Fr2AgCl6 (Fm-3m)

This crystal was derived from Fr2AgF6 (Fm-3m; itself a constructed crystal) by replacing F by Cl.

r2SCAN: meta-GGA DFT (VASP), gave the structure
PBEsol: plane-wave DFT (VASP), relaxed for itself
PET-MAD-S 1.6: machine-learned potential, relaxed for itself

Computing times, on virtual CPUs of a shared Intel Xeon server
Method | k-points | One run
r2SCAN (VASP) | 7×7×7 | 4.5 min on 4 CPUs
PBEsol (VASP) | 7×7×7 | 3 min on 2 CPUs
mBEEF (VASP) | 7×7×7 | 7.4 min on 2 CPUs
PET-MAD-S 1.6 | n/a | under 1 s on 1 CPU
One run is the wall time to compute the 9-atom cell from scratch, at fixed geometry with those k-points, plus any analysis of its bands, orbitals and charges, which differs between methods.

The density of states is a broadened average over interpolated bands, and can be 20% or more from the value at the Fermi level itself.

The crystal is cubic (Fm-3m). Its primitive cell in fractional coordinates:
a, b, c = 7.362, 7.362, 7.362 Å; α, β, γ = 60°, 60°, 60°
Cl 0.7662 0.2338 0.2338
Cl 0.2338 0.7662 0.7662
Cl 0.2338 0.7662 0.2338
Cl 0.7662 0.2338 0.7662
Cl 0.2338 0.2338 0.7662
Cl 0.7662 0.7662 0.2338
Ag 0 0 0
Fr 0.25 0.25 0.25
Fr 0.75 0.75 0.75

Method | Formation energy (eV/atom) | Volume per atom (Å³) | Bulk modulus (GPa) | Density of states at E_F (states/eV per atom)
r2SCAN | −1.168 | 31.35 | n/a | 0.63
PBEsol | −1.020 | 29.68 | n/a | 0.53
PET-MAD-S 1.6 | −1.276 | 30.13 | 26 | n/a

It has no band gap in r2SCAN, and the states at the Fermi level are mainly Cl p and Ag d. The hybrid HSE06 in the program VASP has no result, as it failed a test of convergence.

At 0 K, PET-MAD-S 1.6 finds no imaginary vibration in a supercell of 72 atoms.